Relaxed structures from a DFT study of an N dangling bond (backed by two Si) near the interface of Si3N4 on the polar faces of Al0.25Ga0.75N

They can include metastable forms and reference structures, such as a clean host or a free molecule. Learned potentials proposed many of the starting structures, and made any amorphous part.

A reaction's end (Al20Ga55H22N146Si50, charge +1), relaxed in r2SCAN:
293
Lattice="11.4786 0 0 -0.4415 11.4701 0 -0.3003 -0.2072 23.7841" pbc="T T T"
H 7.274 10.285 0.015
N 10.195 1.201 0.469
N 0.04 6.63 0.532
N 6.996 1.972 0.746
N 9.169 4.408 0.678
N 3.833 2.712 0.839
N 0.75 3.523 0.837
N 6.086 5.024 0.772
N 2.125 8.897 0.833
N 10.563 9.68 0.812
N 4.301 11.082 0.773
N 1.636 0.417 0.928
N 3.102 5.804 0.926
N 8.303 7.371 0.914
N 5.244 8.041 0.907
N 7.47 10.419 0.996
Ga 8.742 2.499 1.254
Ga 10.14 7.859 1.332
Al 9.252 10.963 1.314
Ga 6.537 0.273 1.426
Ga 3.353 0.888 1.449
Al 0.407 1.677 1.355
Ga 5.694 3.176 1.404
Ga 10.951 4.873 1.403
Ga 1.793 7.048 1.372
Al 0.84 10.188 1.409
Ga 2.579 4.103 1.463
Ga 7.837 5.576 1.452
Al 4.755 6.272 1.458
Ga 6.986 8.629 1.547
Ga 3.9 9.328 1.494
N 8.787 2.514 3.247
N 9.227 10.937 3.226
N 0.359 1.754 3.266
N 5.666 3.316 3.35
N 10.964 4.845 3.308
N 10.103 7.842 3.286
N 0.862 10.078 3.316
N 6.528 0.208 3.364
N 3.49 0.953 3.384
N 2.577 4.057 3.403
N 7.824 5.547 3.366
N 4.822 6.327 3.37
N 1.737 7.11 3.364
N 6.948 8.612 3.45
N 3.898 9.32 3.415
Ga 1.682 0.443 3.927
Ga 10.099 1.24 3.941
Ga 6.998 2.011 3.942
Al 3.04 5.829 3.933
Ga 10.549 9.649 3.929
Ga 3.903 2.753 3.99
Ga 0.805 3.516 3.967
Ga 9.202 4.286 3.954
Al 6.087 5.055 3.974
Ga -0.032 6.609 3.991
Ga 8.334 7.343 3.979
Al 5.215 8.078 4.016
Al 2.136 8.856 3.994
Ga 7.457 10.434 3.97
Ga 4.345 11.142 4.035
N 1.694 0.46 5.892
N 10.098 1.228 5.89
N 6.989 1.957 5.903
N 3.897 2.751 5.928
N 0.775 3.544 5.918
N 9.253 4.299 5.898
N 6.107 5.041 5.856
N 2.998 5.844 5.851
N -0.03 6.558 5.938
N 8.336 7.36 5.91
N 5.192 8.129 5.891
N 2.164 8.852 5.894
N 10.537 9.652 5.877
N 7.423 10.456 5.918
N 4.37 11.129 5.982
Al 6.548 0.212 6.534
Ga 8.763 2.499 6.515
Ga 5.67 3.259 6.537
Ga 2.57 4.051 6.525
Al 10.984 4.802 6.522
Ga 7.874 5.557 6.498
Ga 4.775 6.319 6.519
Al 1.721 7.096 6.493
Ga 10.114 7.874 6.531
Ga 6.977 8.643 6.504
Al 3.893 9.365 6.524
Ga 9.212 10.916 6.542
Ga 3.454 0.964 6.565
Ga 0.385 1.738 6.56
Ga 0.832 10.145 6.55
N 6.538 0.216 8.435
N 10.993 4.791 8.417
N 7.829 5.554 8.431
N 1.728 7.097 8.38
N 6.947 8.626 8.446
N 3.923 9.33 8.413
N 3.424 1.002 8.525
N 0.419 1.701 8.529
N 8.759 2.502 8.454
N 5.633 3.284 8.492
N 2.613 4.006 8.483
N 4.829 6.316 8.475
N 10.108 7.912 8.471
N 0.848 10.193 8.522
N 9.214 10.916 8.491
Ga 9.201 4.313 9.028
Al 6.109 5.033 9.049
Ga -0.037 6.604 9.025
Ga 8.317 7.361 9.013
Al 5.224 8.091 9.028
Ga 10.09 1.236 9.109
Ga 6.983 1.998 9.092
Al 3.9 2.757 9.103
Ga 0.843 3.518 9.132
Ga 3.022 5.815 9.088
Ga 2.155 8.858 9.111
Ga 7.43 10.409 9.082
Ga 4.31 11.135 9.065
Al 1.72 0.455 9.169
Ga 10.561 9.694 9.186
N 6.13 5.003 10.943
N -0.015 6.644 10.947
N 8.345 7.383 10.922
N 5.213 8.089 10.915
N 3.905 2.766 11.003
N 9.196 4.314 10.951
N 2.967 5.842 11.036
N 7.433 10.413 11.044
N 4.264 11.051 11.007
N 1.691 0.458 11.098
N 10.071 1.298 11.054
N 7.041 1.981 11.064
N 0.82 3.497 11.133
N 2.181 8.808 11.079
N 10.56 9.757 11.206
Ga 10.969 4.869 11.521
Ga 6.467 0.168 11.586
Al 8.788 2.58 11.576
Ga 5.673 3.232 11.623
Ga 7.862 5.622 11.577
Ga 4.785 6.274 11.55
Ga 10.1 7.903 11.596
Ga 6.985 8.599 11.558
Al 3.929 9.269 11.601
Ga 3.481 0.971 11.711
Al 0.354 1.71 11.655
Al 1.672 7.072 11.67
Ga 9.133 11.027 11.748
Ga 2.606 4.059 11.777
Ga 0.944 10.119 11.86
H 0.227 1.515 13.234
H 3.745 1.135 13.293
N 6.096 0.011 13.42
N 8.941 2.949 13.385
N 6.981 8.289 13.449
N 10.794 5.205 13.45
N 8.074 5.775 13.495
N 5.007 6.113 13.451
N 1.398 7.151 13.544
N 9.995 7.823 13.493
N 4.058 8.696 13.555
N 5.579 3.148 13.727
N 2.956 4.273 13.656
N 9.021 0.003 13.802
N 1.574 9.834 13.814
H 6.553 3.4 13.938
H -0.014 4.539 13.864
Si 9.147 4.57 13.928
H 4.262 9.633 13.942
Si 8.397 7.419 13.997
Si 5.49 7.622 14.034
Si -0.211 6.845 14.106
Si 4.559 4.659 14.203
H 0.441 2.654 14.285
Si 2.382 8.346 14.306
H 9.32 10.976 14.349
Si 5.607 1.351 14.435
Si 6.958 11.188 14.48
Si 8.835 1.724 14.561
N 0.552 3.386 15.002
N 7.257 1.389 15.149
Si 2.172 3.899 15.112
Si 0.892 10.607 15.103
N 1.523 0.81 15.371
N 10.667 10.654 15.532
N 9.202 4.329 15.6
N 3.373 2.743 15.716
N 8.468 7.861 15.71
N 4.662 0.478 15.774
N 10.087 1.842 15.772
N 5.688 7.656 15.75
N 6.589 10.177 15.784
N 4.712 4.843 15.943
N -0.374 6.802 15.864
Si 10.614 3.462 16.018
N 2.802 8.048 16.004
Si -0.104 0.816 16.126
Si 3.022 1.178 16.132
H 9.058 5.134 16.193
N 1.947 5.253 16.243
Si 7.037 8.588 16.285
Si 9.816 7.6 16.735
Si 4.368 7.936 16.734
Si 4.539 3.358 16.835
N 1.282 10.032 16.751
Si 5.261 10.857 16.753
H 6.453 2.116 16.969
Si 3.439 5.402 17.04
Si 0.498 5.756 16.998
Si -0.368 10.21 17.15
Si 2.503 9.167 17.443
N 4.241 9.578 17.384
N 11.07 4.209 17.465
N 5.714 2.408 17.62
H 6.817 6.065 17.65
N 2.596 1.344 17.785
N 10.298 8.927 17.794
N -0.15 0.326 17.861
N 9.416 6.445 17.928
N 4.054 6.707 17.943
N 6.83 0.117 18.023
N 7.083 8.763 18.006
N 3.495 4.017 18.058
H 2.01 0.621 18.175
H 8.778 2.135 18.41
N 0.61 6.744 18.445
Si 7.939 6.015 18.599
Si 7.359 10.36 18.728
Si 2.68 2.729 18.775
Si 10.049 3.891 18.894
Si 5.841 1.241 18.961
N 9.619 2.21 18.981
N 8.334 4.445 19.168
Si 10.571 6.513 19.224
N 2.106 8.854 19.19
Si 10.352 0.692 19.269
N 8.962 10.68 19.367
Si 10.101 9.301 19.492
Si 6.5 8.12 19.564
Si 4.25 6.3 19.652
N 4.978 -0.075 19.82
N 1.342 3.031 19.839
Si 1.6 7.275 19.794
N 3.897 2.273 19.906
N 10.922 4.97 19.928
N 5.426 4.891 19.993
N 2.569 5.869 20.133
N 7.487 6.834 20.086
N 4.893 7.915 20.129
N 9.888 7.773 20.165
N 6.63 9.75 20.169
N 6.441 2.479 20.28
Si 7.093 4.203 20.296
N 2.138 0.33 20.363
N -0.036 9.895 20.45
Si 1.708 10.068 20.429
Si 1.122 4.657 20.466
Si 4.839 3.415 20.628
Si 3.769 0.73 20.654
Si 4.775 9.719 20.665
Si 1.118 1.6 20.909
N 10.976 0.948 20.99
H -0.398 10.703 20.972
H 6.806 1.991 21.101
Si 8.691 7.366 21.318
N 0.696 7.368 21.408
H 0.155 8.233 21.369
N 3.132 9.89 21.526
Si 7.25 10.085 21.767
N 8.345 0.297 22.042
N 7.333 4.327 22.035
N 0.774 4.83 22.177
N 9.54 6.024 22.208
N 8.186 8.733 22.166
N 4.088 0.956 22.321
N 4.482 3.656 22.268
N 5.523 10.146 22.26
Si 9.812 1.26 22.384
N 1.663 2.293 22.398
N 10.106 3.041 22.378
H 5.451 6.136 22.381
Si -0.164 6.243 22.504
H 7.645 0.705 22.681
Si 8.96 4.406 22.696
Si 5.747 4.76 22.822
Si 4.045 10.829 22.815
Si 3.401 2.402 22.916
Si 0.369 3.356 22.902
H 1.9 8.669 23.596
H 10.217 9.452 23.572
H 7.943 7.323 23.687
H 4.972 7.89 23.671

A reaction's end (Al20Ga55H22N146Si50, charge +1), relaxed in r2SCAN:
293
Lattice="11.4786 0 0 -0.4415 11.4701 0 -0.3003 -0.2072 23.7841" pbc="T T T"
H 7.259 10.31 0.024
N 10.197 1.194 0.478
N 0.037 6.629 0.538
N 9.167 4.394 0.66
N 6.096 5.01 0.739
N 6.993 1.967 0.768
N 3.844 2.715 0.816
N 0.751 3.516 0.842
N 2.125 8.894 0.835
N 10.563 9.678 0.818
N 4.303 11.075 0.78
N 1.637 0.415 0.936
N 3.103 5.8 0.927
N 8.304 7.365 0.917
N 5.245 8.036 0.9
N 7.466 10.416 1.006
Ga 8.738 2.492 1.246
Ga 10.138 7.857 1.333
Al 9.248 10.961 1.315
Ga 6.536 0.272 1.431
Ga 3.359 0.896 1.433
Al 0.406 1.673 1.359
Ga 5.695 3.18 1.393
Ga 2.585 4.094 1.449
Ga 10.944 4.866 1.393
Ga 7.836 5.565 1.434
Al 4.767 6.261 1.433
Ga 1.794 7.044 1.369
Al 0.841 10.186 1.409
Ga 6.985 8.624 1.544
Ga 3.901 9.322 1.494
N 8.788 2.513 3.249
N 9.225 10.936 3.23
N 0.356 1.752 3.27
N 5.664 3.318 3.349
N 10.961 4.844 3.303
N 10.102 7.842 3.29
N 0.861 10.076 3.319
N 6.526 0.206 3.373
N 3.491 0.956 3.377
N 2.578 4.054 3.395
N 7.824 5.544 3.357
N 4.826 6.326 3.359
N 1.737 7.11 3.364
N 6.946 8.612 3.45
N 3.897 9.319 3.417
Ga 1.685 0.445 3.917
Ga 10.095 1.24 3.94
Ga 6.996 2.012 3.934
Ga 9.2 4.285 3.947
Al 3.044 5.827 3.917
Ga 10.546 9.65 3.926
Ga 3.904 2.753 3.985
Ga 0.805 3.518 3.957
Al 6.087 5.055 3.967
Ga -0.033 6.608 3.983
Ga 8.33 7.341 3.971
Al 5.215 8.076 4.011
Al 2.137 8.855 3.991
Ga 7.453 10.433 3.969
Ga 4.342 11.143 4.031
N 2.999 5.845 5.844
N 1.694 0.463 5.889
N 10.093 1.229 5.894
N 6.985 1.96 5.904
N 3.896 2.752 5.929
N 0.775 3.548 5.913
N 9.25 4.302 5.898
N 6.105 5.044 5.854
N -0.031 6.561 5.935
N 8.332 7.363 5.908
N 5.189 8.133 5.893
N 2.164 8.855 5.893
N 10.532 9.656 5.878
N 7.418 10.459 5.922
N 4.367 11.132 5.984
Al 6.543 0.216 6.533
Ga 0.383 1.742 6.547
Ga 8.758 2.502 6.51
Ga 5.668 3.262 6.534
Ga 2.57 4.053 6.516
Al 10.982 4.805 6.513
Ga 7.872 5.561 6.49
Ga 4.774 6.323 6.511
Al 1.721 7.098 6.482
Ga 10.111 7.876 6.521
Ga 6.975 8.648 6.503
Al 3.892 9.371 6.524
Ga 0.829 10.147 6.54
Ga 9.205 10.918 6.542
Ga 3.454 0.965 6.562
N 6.529 0.224 8.442
N 10.992 4.797 8.411
N 7.825 5.563 8.428
N 1.727 7.102 8.373
N 3.921 9.342 8.42
N 3.422 1.005 8.53
N 0.415 1.707 8.518
N 8.752 2.509 8.457
N 5.632 3.289 8.499
N 2.613 4.011 8.482
N 4.828 6.324 8.473
N 10.104 7.916 8.465
N 6.943 8.638 8.453
N 0.842 10.195 8.514
N 9.201 10.919 8.499
Ga 9.198 4.322 9.015
Al 6.107 5.042 9.042
Ga -0.038 6.612 9.012
Ga 8.314 7.369 9.007
Al 5.221 8.099 9.025
Ga 10.087 1.242 9.097
Ga 6.979 2 9.096
Al 3.897 2.759 9.102
Ga 0.842 3.521 9.119
Ga 3.021 5.822 9.077
Ga 2.149 8.864 9.101
Ga 7.414 10.422 9.095
Ga 4.308 11.144 9.083
Al 1.712 0.458 9.155
Ga 10.555 9.697 9.175
N 9.195 4.329 10.94
N 6.129 5.018 10.943
N -0.014 6.659 10.936
N 8.342 7.397 10.92
N 5.211 8.099 10.916
N 10.067 1.305 11.043
N 3.906 2.769 11.01
N 2.968 5.856 11.028
N 4.26 11.064 11.041
N 1.671 0.459 11.072
N 7.038 1.987 11.087
N 0.821 3.503 11.125
N 2.174 8.818 11.075
N 7.401 10.44 11.075
N 10.551 9.762 11.199
Ga 10.973 4.881 11.499
Ga 4.782 6.289 11.546
Al 0.349 1.714 11.639
Al 8.796 2.594 11.562
Ga 5.672 3.247 11.599
Ga 7.866 5.635 11.57
Ga 10.1 7.91 11.592
Ga 6.984 8.61 11.558
Al 3.92 9.274 11.594
Ga 6.434 0.194 11.65
Ga 3.442 0.977 11.735
Al 1.67 7.082 11.664
Ga 9.128 11.035 11.728
Ga 2.608 4.072 11.759
Ga 0.935 10.131 11.843
H 0.225 1.508 13.221
H 3.54 1.103 13.302
N 8.993 2.965 13.365
N 10.809 5.232 13.422
N 6.043 0.124 13.543
N 8.08 5.78 13.492
N 5.023 6.144 13.451
N 1.407 7.16 13.543
N 10.001 7.836 13.492
N 6.993 8.309 13.453
N 2.974 4.325 13.634
N 4.064 8.716 13.556
N 9.032 0.012 13.788
N 5.637 3.217 13.773
H -0.008 4.556 13.838
N 1.57 9.84 13.822
H 6.596 3.56 13.935
Si 9.183 4.592 13.909
H 4.261 9.656 13.936
Si 8.406 7.426 13.998
Si 5.503 7.651 14.034
Si -0.203 6.858 14.105
Si 4.56 4.704 14.202
H 0.452 2.659 14.265
Si 2.386 8.355 14.309
H 9.315 10.95 14.324
Si 5.815 1.538 14.533
Si 8.93 1.743 14.535
Si 6.983 11.231 14.519
N 0.555 3.42 14.952
Si 2.156 3.951 15.067
Si 0.855 10.577 15.11
N 7.394 1.435 15.194
N 1.448 0.788 15.37
N 3.284 2.727 15.639
N 9.271 4.356 15.571
N 10.633 10.609 15.557
N 8.48 7.848 15.714
N 10.128 1.858 15.772
N 5.7 7.663 15.751
N 6.63 10.181 15.794
N 4.688 4.802 15.944
N -0.362 6.806 15.864
Si 10.656 3.479 16.014
N 2.808 8.057 16.006
Si -0.157 0.768 16.16
N 4.902 0.82 16.204
Si 2.833 1.251 16.209
H 9.073 5.123 16.196
N 1.961 5.258 16.25
Si 7.06 8.573 16.299
Si 9.822 7.58 16.749
Si 4.373 7.928 16.732
Si 4.428 3.291 16.772
H 6.939 4.103 16.783
N 1.278 10.028 16.754
H 7.157 3.397 16.85
Si 5.412 10.811 16.885
Si 0.509 5.763 17.007
Si 3.452 5.395 17.063
Si -0.372 10.173 17.174
N 5.187 1.837 17.312
N 4.257 9.599 17.334
N -0.376 4.207 17.469
Si 2.51 9.173 17.451
H 6.83 6.074 17.694
N 2.394 1.416 17.816
N 10.3 8.898 17.82
N -0.172 0.288 17.878
N 9.416 6.43 17.937
N 4.065 6.708 17.945
N 7.086 8.77 18.015
N 6.93 0.099 18.074
N 3.516 3.982 18.051
H 1.709 0.752 18.153
N 0.613 6.751 18.445
H 8.763 2.126 18.502
Si 7.949 6.001 18.649
Si 2.623 2.757 18.828
Si 7.421 10.332 18.791
Si 5.854 1.174 18.93
Si 10.081 3.88 18.907
N 9.652 2.199 18.992
N 8.377 4.436 19.184
Si 10.575 6.51 19.23
N 2.123 8.85 19.186
Si 10.36 0.677 19.315
N 9.001 10.651 19.41
Si 10.127 9.277 19.526
Si 6.502 8.114 19.585
Si 4.273 6.289 19.677
N 4.949 -0.099 19.788
N 1.255 3.037 19.846
Si 1.61 7.265 19.798
N 6.327 2.517 19.946
N 10.929 4.981 19.936
N 3.747 2.296 20
N 5.419 4.924 19.986
N 2.571 5.855 20.122
N 7.5 6.852 20.105
N 4.889 7.926 20.123
Si 7.105 4.038 20.232
N 9.899 7.755 20.185
N 6.644 9.736 20.194
N 2.13 0.306 20.375
Si 1.724 10.055 20.443
Si 4.859 3.387 20.535
Si 1.108 4.659 20.492
N -0.015 9.866 20.474
Si 3.761 0.729 20.651
Si 4.773 9.714 20.678
Si 1.125 1.587 20.931
N 10.99 0.915 21.017
H -0.376 10.682 20.989
Si 8.694 7.356 21.337
N 0.709 7.355 21.416
H 0.177 8.225 21.383
N 3.137 9.865 21.539
Si 7.262 10.08 21.794
N 8.362 0.275 22.03
N 7.352 4.234 21.978
N 4.536 3.62 22.215
N 0.771 4.826 22.197
N 9.537 6.007 22.214
N 8.206 8.73 22.187
N 4.088 0.93 22.319
N 5.526 10.135 22.267
Si 9.808 1.242 22.396
N 1.678 2.294 22.401
N 10.122 3.019 22.374
H 5.531 6.111 22.36
H 7.577 0.791 22.45
Si -0.17 6.236 22.513
Si 8.959 4.372 22.667
Si 5.786 4.714 22.77
Si 4.048 10.82 22.822
Si 3.439 2.406 22.881
Si 0.376 3.342 22.907
H 1.901 8.668 23.598
H 10.211 9.448 23.578
H 7.946 7.325 23.691
H 4.977 7.894 23.664

A reaction's end (Al20Ga55H22N146Si50, charge +1), relaxed in HSE06:
293
Lattice="11.4786 0 0 -0.4415 11.4701 0 -0.3003 -0.2072 23.7841" pbc="T T T"
H 7.298 10.318 0.021
N 10.197 1.201 0.48
N 0.036 6.634 0.534
N 9.171 4.41 0.678
N 6.991 1.981 0.803
N 3.834 2.715 0.837
N 0.749 3.524 0.842
N 6.086 5.027 0.766
N 10.563 9.684 0.831
N 4.306 11.077 0.772
N 8.304 7.375 0.919
N 5.243 8.043 0.918
N 2.123 8.902 0.851
N 1.637 0.418 0.965
N 3.098 5.807 0.967
N 7.471 10.422 1.008
Ga 8.742 2.501 1.247
Ga 10.139 7.861 1.334
Al 9.251 10.97 1.323
Ga 6.539 0.275 1.426
Ga 3.364 0.894 1.441
Al 0.406 1.68 1.362
Ga 5.688 3.192 1.402
Ga 10.949 4.875 1.395
Ga 7.832 5.577 1.441
Ga 1.786 7.052 1.375
Al 0.839 10.191 1.429
Ga 2.579 4.095 1.461
Al 4.762 6.271 1.456
Ga 6.986 8.633 1.546
Ga 3.901 9.331 1.5
N 9.227 10.939 3.24
N 0.359 1.758 3.279
N 8.792 2.518 3.256
N 10.964 4.85 3.309
N 10.102 7.843 3.295
N 0.862 10.078 3.338
N 6.527 0.206 3.376
N 3.495 0.956 3.39
N 5.661 3.323 3.362
N 2.577 4.055 3.409
N 7.826 5.55 3.366
N 4.827 6.332 3.378
N 1.733 7.115 3.374
N 3.899 9.325 3.426
N 6.948 8.616 3.455
Ga 1.688 0.449 3.918
Ga 10.097 1.244 3.941
Ga 6.999 2.015 3.926
Ga 9.203 4.29 3.948
Al 3.042 5.832 3.917
Ga 10.545 9.649 3.93
Ga 3.904 2.756 3.991
Ga 0.802 3.524 3.962
Al 6.089 5.059 3.973
Ga -0.033 6.611 3.991
Ga 8.33 7.344 3.976
Al 5.217 8.081 4.016
Al 2.14 8.855 3.998
Ga 7.454 10.436 3.97
Ga 4.346 11.145 4.038
N 3.001 5.845 5.849
N 1.699 0.463 5.901
N 10.097 1.228 5.896
N 6.99 1.96 5.903
N 3.896 2.749 5.941
N 0.776 3.547 5.92
N 9.253 4.304 5.9
N 6.109 5.046 5.86
N -0.03 6.562 5.943
N 8.335 7.363 5.915
N 5.194 8.132 5.899
N 2.167 8.854 5.903
N 10.534 9.653 5.884
N 7.423 10.457 5.924
N 4.37 11.132 5.997
Al 6.553 0.216 6.528
Ga 0.383 1.742 6.546
Ga 8.765 2.503 6.506
Ga 5.673 3.263 6.525
Ga 2.569 4.056 6.515
Al 10.984 4.805 6.518
Ga 7.875 5.561 6.493
Ga 4.776 6.322 6.511
Al 1.723 7.095 6.486
Ga 10.113 7.875 6.529
Ga 6.978 8.647 6.505
Al 3.897 9.365 6.523
Ga 0.83 10.143 6.538
Ga 9.21 10.917 6.542
Ga 3.457 0.964 6.566
N 6.544 0.221 8.44
N 10.995 4.792 8.417
N 7.829 5.557 8.432
N 1.73 7.098 8.38
N 3.926 9.332 8.423
N 0.415 1.704 8.522
N 8.761 2.507 8.45
N 5.636 3.29 8.489
N 2.613 4.011 8.483
N 4.83 6.317 8.476
N 10.106 7.911 8.474
N 6.948 8.632 8.455
N 0.843 10.185 8.517
N 9.21 10.914 8.499
N 3.43 0.996 8.561
Ga 9.201 4.316 9.02
Al 6.113 5.038 9.047
Ga -0.037 6.606 9.018
Ga 8.315 7.361 9.013
Al 5.229 8.087 9.028
Al 1.694 0.447 9.133
Ga 10.085 1.237 9.099
Ga 6.988 2.009 9.081
Al 3.908 2.776 9.079
Ga 0.843 3.519 9.122
Ga 3.025 5.82 9.082
Ga 2.153 8.857 9.104
Ga 7.429 10.411 9.092
Ga 4.339 11.121 9.052
Ga 10.555 9.69 9.186
N 9.199 4.321 10.945
N 6.131 5.003 10.945
N -0.014 6.646 10.942
N 8.343 7.385 10.923
N 5.213 8.087 10.917
N 10.072 1.294 11.042
N 7.05 1.998 11.05
N 3.917 2.766 11.008
N 2.969 5.843 11.033
N 4.297 11.046 11.047
N 1.677 0.444 11.085
N 0.825 3.497 11.126
N 2.18 8.81 11.076
N 7.419 10.423 11.066
N 10.557 9.756 11.21
Ga 3.469 0.958 11.44
Ga 10.97 4.873 11.517
Ga 6.5 0.209 11.629
Al 0.343 1.717 11.642
Al 8.801 2.586 11.559
Ga 5.697 3.241 11.64
Ga 7.867 5.624 11.585
Ga 4.787 6.273 11.553
Ga 10.097 7.898 11.6
Ga 6.985 8.597 11.568
Al 3.925 9.245 11.608
Al 1.669 7.071 11.669
Ga 2.597 4.072 11.777
Ga 9.131 11.028 11.758
Ga 0.931 10.096 11.873
H 0.241 1.492 13.22
H 3.736 1.2 13.375
N 8.98 2.936 13.367
N 10.803 5.203 13.441
N 5.017 6.107 13.449
N 6.978 8.261 13.446
N 6.151 0.293 13.488
N 8.084 5.758 13.502
N 1.391 7.152 13.541
N 9.989 7.813 13.492
N 2.984 4.268 13.642
N 4.059 8.688 13.556
N 5.515 3.104 13.736
N 9.008 0.018 13.766
N 1.577 9.829 13.814
H -0.002 4.542 13.859
Si 9.169 4.562 13.927
H 6.493 3.176 14.028
Si 8.395 7.407 14.006
Si 5.495 7.612 14.04
H 4.249 9.601 13.991
Si -0.218 6.839 14.109
Si 4.577 4.657 14.203
Si 4.995 1.319 14.252
H 0.494 2.653 14.302
Si 2.38 8.335 14.315
H 9.265 10.958 14.336
Si 9.036 1.719 14.536
Si 7.375 -0.124 14.573
N 0.598 3.422 14.97
Si 2.206 3.921 15.103
Si 0.892 10.581 15.118
N 1.532 0.786 15.377
N 7.589 1.391 15.421
N 10.671 10.645 15.548
N 9.256 4.307 15.59
N 10.232 1.859 15.749
N 3.392 2.687 15.66
N 8.459 7.874 15.708
N 6.521 10.2 15.746
N 4.562 0.405 15.758
N 5.685 7.66 15.751
N 4.69 4.817 15.937
N -0.384 6.795 15.862
Si 10.686 3.483 16.016
N 2.806 8.042 16.003
Si -0.051 0.79 16.163
Si 2.976 1.161 16.198
H 9.065 5.082 16.209
N 1.959 5.265 16.233
Si 7.024 8.616 16.269
H 7.839 1.263 16.399
Si 9.799 7.583 16.744
Si 4.369 7.923 16.748
Si 4.512 3.333 16.827
N 1.28 10.011 16.755
Si 5.217 10.842 16.77
H 6.322 2.035 16.886
Si 0.506 5.766 17.003
Si 3.441 5.396 17.051
Si -0.37 10.185 17.165
N 4.227 9.558 17.396
N -0.369 4.215 17.47
Si 2.497 9.143 17.458
N 5.626 2.322 17.566
H 6.821 6.042 17.683
N 2.527 1.38 17.811
N 10.285 8.91 17.796
N -0.129 0.308 17.878
N 9.408 6.421 17.932
N 4.056 6.697 17.95
N 6.817 0.124 18.01
N 3.471 3.995 18.032
N 7.069 8.789 17.986
H 1.948 0.66 18.216
N 0.611 6.759 18.433
Si 7.937 5.991 18.642
Si 7.353 10.371 18.725
Si 2.666 2.744 18.819
Si 10.075 3.896 18.89
Si 5.871 1.282 19.009
N 9.663 2.216 18.965
H 8.666 2.201 19.144
N 8.366 4.435 19.21
Si 10.573 6.519 19.221
N 2.105 8.844 19.192
Si 10.37 0.683 19.285
N 8.965 10.684 19.345
Si 10.095 9.299 19.494
Si 6.497 8.132 19.554
Si 4.271 6.283 19.677
N 4.972 -0.072 19.808
Si 1.6 7.266 19.795
N 1.31 3.034 19.854
N 10.941 4.987 19.924
N 3.847 2.28 19.952
N 5.417 4.904 20.019
N 2.563 5.862 20.127
N 7.493 6.865 20.083
N 4.893 7.928 20.114
N 6.416 2.493 20.203
N 9.891 7.772 20.166
N 6.634 9.758 20.163
Si 7.099 4.081 20.295
N 2.133 0.322 20.366
N -0.034 9.891 20.436
Si 1.712 10.064 20.429
Si 1.123 4.664 20.48
Si 4.905 3.361 20.614
Si 3.768 0.725 20.658
Si 4.778 9.737 20.654
Si 1.123 1.595 20.927
N 10.987 0.921 21.017
H -0.391 10.7 20.96
Si 8.686 7.37 21.315
H 0.144 8.22 21.346
N 0.691 7.361 21.399
N 3.136 9.891 21.519
Si 7.258 10.09 21.765
N 8.371 0.276 22.021
N 7.339 4.331 22.033
N 0.767 4.83 22.189
N 9.539 6.027 22.209
N 8.193 8.739 22.166
N 4.067 0.941 22.331
N 4.508 3.636 22.264
N 5.528 10.147 22.25
H 7.568 0.818 22.357
Si 9.81 1.248 22.393
N 1.666 2.295 22.409
N 10.104 3.03 22.385
H 5.445 6.134 22.39
Si -0.175 6.239 22.497
Si 8.953 4.404 22.69
Si 5.755 4.749 22.798
Si 4.051 10.827 22.808
Si 3.42 2.409 22.903
Si 0.363 3.349 22.904
H 1.891 8.686 23.615
H 10.221 9.463 23.593
H 7.95 7.331 23.694
H 4.972 7.888 23.683
